Relaxed structures from a DFT study of these cases:
- a Ge dangling bond (backed by three Ge) with added H near the interface of GeO2 on Ge(001) (model 2)
- a Ge dangling bond (backed by three Ge) near the interface of GeO2 on Ge(001) (model 2)

They can include metastable forms and reference structures, such as a clean host or a free molecule. Learned potentials proposed many of the starting structures, and made any amorphous part.

A periodic cell (Ge124H5O64, charge +1), relaxed in r2SCAN:
193
Lattice="11.3532 0 0 0 11.3532 0 -0.3471 0.6245 28.2975" pbc="T T T"
O 11.136 2.489 0.06
Ge 4.591 4.304 0.068
O 6.229 8.152 0.094
Ge 7.677 1.651 0.174
O 0.709 8.375 0.17
O 3.985 9.767 0.307
O 9.892 10.153 0.856
O 9.566 4.466 1.031
Ge 5.22 8.944 1.297
Ge 2.929 5.67 1.396
Ge 5.89 2.817 1.513
Ge 11.091 8.992 1.517
Ge 8.418 5.698 1.607
Ge 8.752 11.319 1.624
Ge 2.271 0.738 1.72
Ge 0.412 2.419 1.724
Ge 1.386 4.391 2.832
Ge 4.146 7.253 2.8
Ge 9.825 7.292 2.821
Ge 6.934 10.125 2.772
Ge 4.216 1.638 2.911
Ge 6.991 4.368 3.046
Ge 1.307 10.208 2.966
Ge 9.974 1.492 3.128
Ge 11.278 5.841 4.227
Ge 2.717 8.652 4.24
Ge 8.334 8.658 4.236
Ge 5.606 0.175 4.285
Ge 5.568 5.896 4.329
Ge 8.475 2.965 4.407
Ge 2.849 3.084 4.366
Ge -0.041 11.42 4.587
Ge 4.207 10.032 5.613
Ge 9.913 4.424 5.735
Ge 1.291 7.272 5.712
Ge 1.393 1.639 5.795
Ge 6.981 1.582 5.776
Ge 4.159 4.527 5.8
Ge 7.035 7.245 5.751
Ge 9.719 10.041 5.779
Ge 5.596 8.672 7.138
Ge 8.378 0.163 7.207
Ge -0.038 3.015 7.243
Ge 5.59 3.079 7.161
Ge 8.463 5.825 7.17
Ge 2.702 5.902 7.2
Ge 11.167 8.635 7.156
Ge 3.035 11.228 7.458
H 3.983 10.313 8.351
Ge 9.804 1.616 8.6
Ge 4.159 1.744 8.624
Ge 6.992 4.478 8.6
Ge 4.127 7.333 8.594
Ge 9.793 7.258 8.639
Ge 1.169 10.093 8.588
Ge 6.924 10.146 8.611
Ge 1.293 4.5 8.659
Ge 5.554 0.279 10.036
Ge 8.395 3.052 10.016
Ge 5.547 5.886 10.031
Ge 2.656 8.726 9.999
Ge 8.35 8.694 10.021
Ge 11.208 11.559 10.048
Ge 2.713 3.082 10.079
Ge 11.214 5.877 10.088
Ge 9.797 10.088 11.427
Ge 4.095 10.177 11.363
Ge 1.305 1.62 11.484
Ge 6.982 1.671 11.459
Ge 9.794 4.428 11.475
Ge 4.161 4.469 11.51
Ge 1.331 7.292 11.452
Ge 6.945 7.294 11.48
Ge 5.464 8.749 12.819
Ge 8.36 11.52 12.784
Ge -0.126 3.038 12.914
Ge 8.369 5.844 12.901
Ge 2.743 5.915 12.901
Ge -0.1 8.683 12.851
Ge 2.775 11.556 12.879
Ge 5.587 3.058 12.963
Ge 9.754 1.531 14.21
Ge 1.363 10.085 14.235
Ge 6.882 10.185 14.187
Ge 1.308 4.528 14.296
Ge 9.883 7.217 14.262
Ge 4.202 1.564 14.366
Ge 6.968 4.498 14.441
Ge 4.098 7.376 14.358
Ge 8.239 8.592 15.404
Ge -0.054 11.531 15.527
Ge 2.779 3.108 15.594
Ge 8.367 2.917 15.66
Ge -0.128 5.864 15.832
Ge 5.829 6.325 15.795
Ge 2.654 8.72 15.838
Ge 5.611 11.466 15.86
O 7.114 7.471 16.179
H 3.623 3.975 16.536
Ge 1.19 1.79 16.816
O 8.799 9.467 16.818
Ge 10.082 4.001 16.976
Ge 7.042 1.607 17.216
Ge 1.032 7.486 17.318
Ge 4.029 10.137 17.296
Ge 10.367 10.124 17.263
O 5.197 6.234 17.458
O 0.036 2.938 17.55
O -0.042 8.772 17.912
O 5.895 2.731 18.044
Ge 2.586 0.567 18.391
O 9.186 4.252 18.479
O 4.542 8.943 18.536
O 9.984 11.277 18.53
O 1.662 6.649 18.756
Ge 5.272 7.369 18.811
Ge 8.348 0.466 18.946
O 7.329 10.372 18.99
O 3.327 2.027 19.125
Ge 4.987 2.396 19.505
O 1.599 11.002 19.522
O 6.785 7.731 19.63
O 4.387 6.402 19.987
Ge 9.852 4.234 20.09
O 5.611 0.897 20.166
H 8.491 1.179 20.285
O 10.768 5.723 20.262
Ge 1.161 5.907 20.273
Ge 7.28 9.261 20.319
O 10.846 2.837 20.458
O 1.872 4.3 20.526
O 5.173 3.64 20.692
O 8.85 9.052 21.028
O 8.442 3.993 21.074
Ge 5.03 5.301 21.184
Ge 1.091 11.268 21.169
Ge 0.957 3.057 21.393
O 10.736 11.06 21.379
O 1.702 1.503 21.604
O 6.335 9.99 21.625
O 1.564 6.9 21.653
Ge 5.704 11.606 21.785
O 6.531 5.86 21.87
O 1.808 9.961 22.055
Ge 9.743 9.934 22.258
Ge 7.881 4.916 22.434
O 3.995 8.297 22.353
O 3.866 5.382 22.481
O 4.185 11.334 22.591
O 6.503 1.488 22.702
Ge 2.983 6.87 22.671
Ge 3.338 9.845 22.85
O 9.241 5.898 22.906
O 0.522 3.638 22.983
O 10.423 8.604 23.154
O 8.773 10.957 23.3
O 7.438 3.923 23.788
Ge 9.376 7.37 23.822
O 7.726 7.975 23.97
Ge 6.725 2.389 24.172
O 0.588 11.081 24.2
O 2.625 6.965 24.386
H 1.279 10.414 24.352
Ge 0.927 3.282 24.639
O 3.002 9.755 24.589
O 2.572 2.688 24.735
Ge 8.462 11.231 24.996
O 7.859 1.514 25.171
O 5.354 2.81 25.159
O 10.249 7.081 25.291
O -0.12 2.134 25.447
O 0.734 4.814 25.423
O 5.13 8.117 25.356
Ge 3.379 8.21 25.366
Ge 6.836 8.498 25.384
O 7.145 10.215 25.574
Ge 0.106 11.77 25.723
Ge 3.816 2.725 25.949
O 9.847 11.14 26.072
Ge 10.788 5.691 26.167
O 9.385 4.694 26.52
O 7.555 7.549 26.67
O 3.853 1.277 26.948
O 2.574 8.134 26.902
O 3.494 4.105 26.989
O 1.268 11.328 26.965
H 6.679 1.72 27.219
O 5.356 6.078 27.614
O 0.15 6.361 27.61
Ge 2.681 11.762 27.942
Ge 9.194 3.848 28.044
Ge 1.336 7.582 28.046
Ge 6.629 7.2 28.11

A periodic cell (Ge124H5O64, net moment 1 μB), relaxed in r2SCAN:
193
Lattice="11.3532 0 0 0 11.3532 0 -0.3471 0.6245 28.2975" pbc="T T T"
O 11.103 2.502 0.04
Ge 4.564 4.312 0.077
O 6.183 8.159 0.089
Ge 7.628 1.659 0.153
O 0.662 8.389 0.156
O 3.95 9.757 0.291
O 9.853 10.161 0.856
O 9.532 4.484 1.003
Ge 5.184 8.953 1.306
Ge 2.897 5.686 1.404
Ge 5.85 2.815 1.522
Ge 11.058 9.006 1.521
Ge 8.389 5.702 1.619
Ge 8.697 11.334 1.6
Ge 2.229 0.735 1.725
Ge 0.365 2.43 1.714
Ge 1.36 4.396 2.82
Ge 4.114 7.269 2.824
Ge 9.798 7.299 2.822
Ge 6.885 10.141 2.771
Ge 4.181 1.615 2.918
Ge 1.275 10.212 2.988
Ge 9.912 1.495 3.094
Ge 6.96 4.371 3.051
Ge 11.249 5.845 4.217
Ge 8.287 8.668 4.213
Ge 5.57 0.167 4.319
Ge 2.792 3.072 4.329
Ge 5.532 5.889 4.334
Ge 2.706 8.679 4.281
Ge 8.449 2.983 4.397
Ge 11.242 0.114 4.55
Ge 9.88 4.44 5.741
Ge 1.28 7.257 5.711
Ge 6.988 7.271 5.746
Ge 9.69 10.034 5.748
Ge 4.154 10.084 5.725
Ge 1.378 1.622 5.779
Ge 6.981 1.58 5.778
Ge 4.14 4.457 5.776
Ge 8.425 5.847 7.146
Ge 11.155 8.642 7.121
Ge 2.772 0.176 7.166
Ge -0.062 3.028 7.185
Ge 5.572 3.032 7.172
Ge 2.699 5.846 7.158
Ge 5.575 8.696 7.168
Ge 8.38 11.508 7.196
Ge 4.174 7.218 8.542
Ge 1.221 10.135 8.474
Ge 4.156 1.61 8.608
Ge 9.843 1.591 8.586
Ge 1.313 4.444 8.637
Ge 7.004 4.446 8.591
Ge 9.819 7.231 8.617
Ge 6.975 10.112 8.63
Ge 2.364 8.364 9.613
Ge 5.622 0.261 10.017
Ge 2.747 3.026 10.049
Ge 8.425 3.022 9.985
Ge 5.582 5.85 10.042
Ge 8.399 8.666 10.016
Ge -0.084 11.539 10.031
Ge 11.203 5.802 10.06
H 3.316 9.454 10.693
Ge 7.009 1.677 11.441
Ge 1.274 7.229 11.431
Ge 9.835 10.085 11.411
Ge 1.337 1.613 11.491
Ge 4.174 4.434 11.494
Ge 9.794 4.388 11.471
Ge 6.979 7.288 11.481
Ge 4.319 10.334 11.606
Ge -0.081 8.685 12.842
Ge 8.387 11.521 12.76
Ge -0.101 3.031 12.911
Ge 8.393 5.829 12.88
Ge 2.768 5.914 12.862
Ge 5.574 8.734 12.906
Ge 5.607 3.054 12.961
Ge 2.803 11.628 12.963
Ge 9.78 1.519 14.2
Ge 1.398 10.071 14.237
Ge 1.334 4.539 14.286
Ge 9.9 7.202 14.253
Ge 6.986 10.199 14.258
Ge 4.239 1.615 14.434
Ge 7 4.494 14.432
Ge 4.13 7.349 14.353
Ge 8.297 8.566 15.456
Ge -0.051 11.499 15.525
Ge 8.401 2.917 15.648
Ge 2.792 3.148 15.632
Ge -0.102 5.871 15.829
Ge 5.845 6.3 15.79
Ge 2.7 8.704 15.828
Ge 5.644 11.475 15.884
O 7.081 7.499 16.173
H 3.563 4.028 16.624
Ge 1.195 1.78 16.799
O 8.925 9.245 16.949
Ge 10.108 4.004 16.97
Ge 7.076 1.626 17.218
Ge 1.087 7.48 17.317
Ge 4.056 10.13 17.297
Ge 10.423 10.087 17.297
O 5.223 6.205 17.463
O 0.036 2.914 17.552
O 0.125 8.827 17.965
O 5.94 2.751 18.062
Ge 2.599 0.565 18.375
O 9.21 4.257 18.477
O 4.561 8.929 18.537
O 10.008 11.258 18.539
O 1.703 6.606 18.743
Ge 5.295 7.356 18.8
Ge 8.374 0.464 18.938
O 7.334 10.38 18.959
O 3.347 2.034 19.093
Ge 5.001 2.396 19.498
O 1.614 11.027 19.527
O 6.809 7.726 19.615
O 4.408 6.4 19.988
Ge 9.877 4.229 20.086
O 5.606 0.888 20.157
H 8.508 1.151 20.292
O 10.797 5.715 20.266
Ge 1.192 5.896 20.268
Ge 7.295 9.265 20.287
O 10.873 2.832 20.452
O 1.901 4.291 20.539
O 5.173 3.63 20.7
O 8.869 9.075 20.995
O 8.473 3.983 21.08
Ge 5.045 5.295 21.182
Ge 1.108 11.275 21.175
Ge 0.973 3.056 21.403
O 10.753 11.069 21.392
O 1.722 1.506 21.626
O 1.592 6.9 21.641
O 6.347 9.984 21.598
O 6.554 5.853 21.85
Ge 5.717 11.599 21.775
O 1.829 9.961 22.046
Ge 9.746 9.938 22.249
Ge 7.895 4.907 22.432
O 4.012 8.299 22.356
O 3.892 5.387 22.488
O 4.212 11.326 22.606
O 6.519 1.487 22.68
Ge 3.001 6.871 22.672
O 9.244 5.895 22.916
Ge 3.352 9.843 22.856
O 0.518 3.646 22.983
O 10.41 8.599 23.144
O 8.763 10.952 23.288
O 7.424 3.918 23.78
Ge 9.367 7.37 23.831
O 7.716 7.967 23.98
Ge 6.712 2.382 24.162
O 0.582 11.072 24.192
O 2.622 6.966 24.379
H 1.281 10.415 24.354
Ge 0.907 3.285 24.644
O 2.996 9.755 24.589
O 2.547 2.683 24.745
Ge 8.448 11.227 24.986
O 5.319 2.789 25.119
O 7.847 1.51 25.159
O 10.246 7.091 25.295
O 5.114 8.115 25.346
O -0.151 2.127 25.421
O 0.712 4.816 25.425
Ge 3.363 8.21 25.374
Ge 6.821 8.493 25.395
O 7.127 10.215 25.557
Ge 0.093 11.767 25.712
Ge 3.799 2.724 25.953
O 9.835 11.128 26.055
Ge 10.769 5.695 26.179
O 9.361 4.7 26.503
O 7.533 7.557 26.688
O 2.538 8.139 26.893
O 1.256 11.334 26.947
O 3.833 1.281 26.956
O 3.491 4.118 26.973
H 6.605 1.786 27.188
O 5.338 6.08 27.619
O 0.136 6.363 27.614
Ge 9.155 3.854 28.032
Ge 2.655 11.766 27.952
Ge 6.599 7.21 28.131
Ge 1.308 7.601 28.06

A periodic cell (Ge124H5O64, net moment 1 μB), relaxed in r2SCAN:
193
Lattice="11.3532 0 0 0 11.3532 0 -0.3471 0.6245 28.2975" pbc="T T T"
O 11.105 2.508 0.057
Ge 4.564 4.317 0.09
O 6.183 8.164 0.102
Ge 7.628 1.663 0.165
O 0.659 8.393 0.158
O 3.961 9.775 0.319
O 9.851 10.162 0.869
O 9.533 4.493 1.015
Ge 5.192 8.956 1.326
Ge 2.898 5.699 1.41
Ge 5.85 2.818 1.536
Ge 11.063 9.012 1.528
Ge 8.39 5.71 1.634
Ge 8.696 11.338 1.613
Ge 2.234 0.748 1.744
Ge 0.365 2.438 1.732
Ge 1.362 4.411 2.826
Ge 4.115 7.274 2.839
Ge 9.808 7.305 2.833
Ge 6.893 10.143 2.799
Ge 4.182 1.629 2.946
Ge 1.28 10.219 2.997
Ge 9.908 1.499 3.104
Ge 6.959 4.373 3.062
Ge 11.25 5.85 4.231
Ge 8.316 8.675 4.239
Ge 5.558 0.16 4.344
Ge 2.794 3.105 4.348
Ge 5.543 5.9 4.35
Ge 2.709 8.688 4.294
Ge 8.444 2.983 4.408
Ge 11.253 0.13 4.558
Ge 9.88 4.439 5.749
Ge 1.281 7.266 5.72
Ge 1.383 1.645 5.779
Ge 6.973 1.577 5.785
Ge 4.147 4.487 5.807
Ge 7.008 7.276 5.754
Ge 4.144 10.075 5.765
Ge 9.723 10.05 5.779
Ge 2.736 0.185 7.179
Ge -0.067 3.028 7.188
Ge 5.564 3.026 7.191
Ge 8.429 5.841 7.152
Ge 2.686 5.861 7.191
Ge 11.169 8.638 7.158
Ge 5.577 8.658 7.185
Ge 8.37 11.503 7.212
Ge 1.206 10.154 8.526
Ge 4.149 1.593 8.619
Ge 9.828 1.597 8.584
Ge 1.308 4.435 8.646
Ge 7.01 4.434 8.591
Ge 4.191 7.191 8.591
Ge 9.816 7.227 8.628
Ge 6.96 10.101 8.64
H 3.833 9.789 8.77
Ge 2.895 8.9 9.812
Ge 8.441 3.04 9.992
Ge 8.392 8.66 10.023
Ge 11.228 11.548 10.034
Ge 2.745 3.019 10.055
Ge 5.592 5.806 10.052
Ge -0.088 5.862 10.062
Ge 5.585 11.574 10.051
Ge 7.01 1.669 11.429
Ge 1.401 7.336 11.364
Ge 9.825 10.077 11.42
Ge 1.323 1.601 11.482
Ge 4.175 4.413 11.508
Ge 9.829 4.425 11.463
Ge 6.97 7.271 11.481
Ge 4.168 10.175 11.47
Ge 2.774 5.926 12.847
Ge -0.049 8.679 12.813
Ge 8.378 11.516 12.759
Ge -0.102 3.03 12.902
Ge 8.402 5.833 12.885
Ge 5.514 8.714 12.863
Ge 2.789 11.561 12.904
Ge 5.618 3.034 12.958
Ge 9.777 1.516 14.194
Ge 9.925 7.208 14.236
Ge 1.389 10.066 14.237
Ge 6.936 10.177 14.202
Ge 1.335 4.537 14.263
Ge 4.234 1.558 14.377
Ge 7.006 4.482 14.428
Ge 4.131 7.334 14.367
Ge 8.29 8.58 15.402
Ge -0.039 11.513 15.518
Ge 8.402 2.905 15.649
Ge 2.807 3.122 15.574
Ge -0.095 5.861 15.815
Ge 5.867 6.295 15.788
Ge 2.69 8.7 15.829
Ge 5.639 11.455 15.862
O 7.144 7.46 16.152
H 3.628 3.985 16.541
Ge 1.213 1.788 16.785
O 8.857 9.389 16.856
Ge 10.114 3.995 16.962
Ge 7.069 1.604 17.206
Ge 1.067 7.476 17.309
Ge 4.056 10.124 17.289
Ge 10.403 10.108 17.271
O 0.06 2.925 17.545
O 5.258 6.209 17.465
O 0.031 8.784 17.926
O 5.931 2.73 18.049
Ge 2.607 0.566 18.368
O 9.219 4.256 18.469
O 4.57 8.927 18.532
O 10.004 11.257 18.539
O 1.687 6.629 18.75
Ge 5.304 7.356 18.804
Ge 8.368 0.458 18.936
O 7.338 10.37 18.981
O 3.348 2.026 19.108
Ge 5.006 2.39 19.497
O 1.597 11.029 19.506
O 6.81 7.724 19.635
O 4.408 6.397 19.982
Ge 9.871 4.235 20.084
O 5.619 0.89 20.165
H 8.505 1.162 20.281
O 10.787 5.722 20.271
Ge 1.181 5.904 20.269
Ge 7.297 9.262 20.312
O 10.862 2.837 20.458
O 1.89 4.297 20.53
O 5.182 3.633 20.69
O 8.867 9.063 21.024
O 8.46 3.998 21.07
Ge 5.042 5.294 21.179
Ge 1.102 11.276 21.158
Ge 0.97 3.059 21.398
O 10.749 11.067 21.39
O 1.716 1.505 21.61
O 1.583 6.899 21.648
O 6.348 9.986 21.619
Ge 5.716 11.601 21.783
O 6.542 5.854 21.865
O 1.824 9.963 22.03
Ge 9.752 9.939 22.263
Ge 7.892 4.913 22.433
O 4.006 8.296 22.351
O 3.881 5.381 22.479
O 4.2 11.328 22.595
O 6.511 1.486 22.697
Ge 2.998 6.868 22.673
Ge 3.344 9.843 22.846
O 9.241 5.902 22.916
O 0.529 3.644 22.984
O 10.417 8.604 23.163
O 8.774 10.96 23.301
O 7.437 3.917 23.782
Ge 9.367 7.373 23.837
O 7.717 7.971 23.989
Ge 6.717 2.387 24.172
O 0.592 11.075 24.205
O 2.632 6.962 24.384
H 1.294 10.421 24.366
Ge 0.915 3.287 24.646
O 2.991 9.753 24.578
O 2.557 2.69 24.751
Ge 8.457 11.233 24.998
O 5.328 2.803 25.134
O 7.852 1.515 25.17
O 10.241 7.088 25.305
O -0.141 2.131 25.429
O 0.713 4.82 25.423
O 5.116 8.13 25.354
Ge 3.365 8.215 25.373
Ge 6.825 8.499 25.404
O 7.137 10.22 25.57
Ge 0.103 11.772 25.723
Ge 3.806 2.733 25.963
O 9.844 11.136 26.068
Ge 10.773 5.694 26.186
O 9.366 4.699 26.517
O 7.532 7.561 26.698
O 2.536 8.155 26.891
O 3.841 1.29 26.967
O 3.492 4.125 26.984
O 1.266 11.346 26.963
H 6.609 1.794 27.196
O 5.341 6.082 27.634
O 0.146 6.365 27.617
Ge 9.157 3.859 28.048
Ge 2.664 11.78 27.97
Ge 6.601 7.215 28.143
Ge 1.311 7.61 28.06

A periodic cell (Ge124H5O64, net moment 1 μB), relaxed in r2SCAN:
193
Lattice="11.3532 0 0 0 11.3532 0 -0.3471 0.6245 28.2975" pbc="T T T"
O 11.1 2.533 0.048
Ge 4.559 4.333 0.08
O 6.155 8.177 0.077
O 0.635 8.405 0.147
Ge 7.622 1.686 0.155
O 3.922 9.776 0.301
O 9.841 10.183 0.861
O 9.523 4.514 1.006
Ge 5.171 8.978 1.302
Ge 2.895 5.724 1.395
Ge 5.846 2.84 1.53
Ge 11.05 9.03 1.52
Ge 8.383 5.731 1.629
Ge 8.684 11.359 1.603
Ge 2.23 0.777 1.738
Ge 0.359 2.466 1.724
Ge 1.355 4.447 2.808
Ge 4.115 7.292 2.83
Ge 9.791 7.328 2.832
Ge 6.866 10.165 2.768
Ge 4.176 1.663 2.942
Ge 1.273 10.241 2.982
Ge 9.902 1.521 3.091
Ge 6.954 4.396 3.06
Ge 11.245 5.874 4.226
Ge 8.271 8.698 4.209
Ge 5.556 0.186 4.329
Ge 2.791 3.155 4.327
Ge 5.53 5.916 4.349
Ge 2.703 8.706 4.277
Ge 8.441 3.004 4.401
Ge 11.243 0.146 4.543
Ge 1.373 1.689 5.737
Ge 9.876 4.463 5.743
Ge 1.284 7.29 5.713
Ge 4.141 10.095 5.739
Ge 9.681 10.07 5.73
Ge 6.969 1.599 5.778
Ge 4.136 4.518 5.815
Ge 6.987 7.296 5.757
Ge 2.757 0.254 7.112
Ge 11.119 8.662 7.093
Ge 8.376 0.174 7.198
Ge -0.068 3.048 7.184
Ge 5.565 3.049 7.184
Ge 2.695 5.906 7.212
Ge 8.427 5.862 7.152
Ge 5.569 8.704 7.189
Ge 1.025 10.374 8.292
Ge 4.153 1.611 8.612
Ge 9.819 1.624 8.58
Ge 1.319 4.448 8.642
Ge 7.022 4.439 8.598
Ge 4.23 7.216 8.621
Ge 9.826 7.249 8.625
Ge 6.982 10.12 8.63
H 2.012 9.366 9.225
Ge 11.208 0.238 10.026
Ge 8.424 3.034 9.994
Ge 8.393 8.662 10.023
Ge 5.582 11.563 10.027
Ge 2.751 3.026 10.054
Ge -0.101 5.842 10.06
Ge 5.617 5.81 10.052
Ge 2.986 8.482 10.233
Ge 7 1.646 11.434
Ge 9.845 10.065 11.409
Ge 1.341 1.597 11.48
Ge 4.184 4.415 11.506
Ge 9.829 4.402 11.467
Ge 1.354 7.214 11.489
Ge 6.991 7.266 11.493
Ge 4.228 10.137 11.482
Ge -0.064 8.658 12.845
Ge 8.391 11.499 12.758
Ge -0.087 3.018 12.914
Ge 8.41 5.81 12.888
Ge 2.774 5.852 12.919
Ge 5.581 8.719 12.906
Ge 2.796 11.521 12.883
Ge 5.612 3.018 12.958
Ge 9.781 1.505 14.191
Ge 1.392 10.047 14.244
Ge 1.347 4.483 14.329
Ge 9.919 7.176 14.255
Ge 7 10.172 14.263
Ge 4.233 1.525 14.366
Ge 7.003 4.466 14.427
Ge 4.141 7.326 14.359
Ge 8.316 8.538 15.457
Ge -0.063 11.473 15.522
Ge 8.406 2.897 15.646
Ge 2.799 3.041 15.61
Ge -0.091 5.845 15.843
Ge 5.853 6.274 15.789
Ge 2.706 8.682 15.827
Ge 5.646 11.45 15.872
O 7.108 7.455 16.159
H 3.633 3.893 16.574
Ge 1.19 1.73 16.815
Ge 10.113 3.979 16.973
O 8.931 9.194 16.967
Ge 7.068 1.611 17.209
Ge 1.095 7.464 17.322
Ge 4.062 10.11 17.291
Ge 10.418 10.06 17.295
O 0.053 2.899 17.55
O 5.243 6.181 17.467
O 0.142 8.821 17.965
O 5.939 2.744 18.053
Ge 2.605 0.535 18.39
O 9.212 4.227 18.479
O 4.572 8.909 18.53
O 10.006 11.242 18.529
O 1.71 6.594 18.75
Ge 5.303 7.337 18.799
Ge 8.371 0.451 18.928
O 7.333 10.366 18.953
O 3.352 2.01 19.097
Ge 5.005 2.389 19.492
O 6.814 7.713 19.619
O 1.648 10.986 19.557
O 4.409 6.389 19.986
O 5.634 0.891 20.149
Ge 9.878 4.214 20.088
H 8.513 1.141 20.281
O 10.798 5.701 20.262
Ge 1.192 5.884 20.271
Ge 7.295 9.256 20.285
O 10.874 2.818 20.453
O 1.901 4.28 20.546
O 5.168 3.623 20.697
O 8.869 9.072 20.994
O 8.476 3.976 21.087
Ge 5.044 5.287 21.183
Ge 1.109 11.262 21.189
Ge 0.971 3.045 21.408
O 10.75 11.068 21.39
O 1.721 1.496 21.629
O 1.589 6.89 21.644
O 6.351 9.981 21.596
O 6.554 5.846 21.846
Ge 5.718 11.595 21.765
O 1.805 9.949 22.082
Ge 9.742 9.938 22.247
O 4.01 8.297 22.346
Ge 7.895 4.906 22.434
O 3.893 5.385 22.491
O 4.193 11.326 22.557
O 6.507 1.477 22.691
Ge 3.001 6.87 22.671
Ge 3.35 9.841 22.849
O 9.242 5.896 22.921
O 0.508 3.638 22.984
O 10.407 8.602 23.145
O 8.763 10.956 23.288
O 7.418 3.918 23.78
Ge 9.364 7.374 23.832
O 7.712 7.966 23.983
Ge 6.704 2.384 24.163
O 0.591 11.092 24.211
O 2.621 6.98 24.377
H 1.3 10.445 24.37
Ge 0.897 3.292 24.648
O 3.025 9.772 24.587
O 2.539 2.695 24.75
Ge 8.443 11.232 24.984
O 5.313 2.796 25.121
O 7.842 1.515 25.161
O 10.243 7.103 25.299
O -0.162 2.142 25.434
O 0.706 4.83 25.417
O 5.117 8.103 25.35
Ge 3.367 8.222 25.371
Ge 6.82 8.498 25.397
O 7.118 10.222 25.55
Ge 0.084 11.783 25.726
Ge 3.794 2.74 25.956
O 9.828 11.134 26.057
Ge 10.77 5.709 26.181
O 9.359 4.718 26.507
O 7.535 7.579 26.7
O 2.525 8.171 26.881
O 3.825 1.299 26.961
O 3.491 4.137 26.974
O 1.238 11.363 26.974
H 6.598 1.822 27.186
O 5.347 6.088 27.625
O 0.146 6.376 27.612
Ge 9.15 3.88 28.038
Ge 2.645 11.797 27.965
Ge 6.592 7.235 28.139
Ge 1.302 7.631 28.052
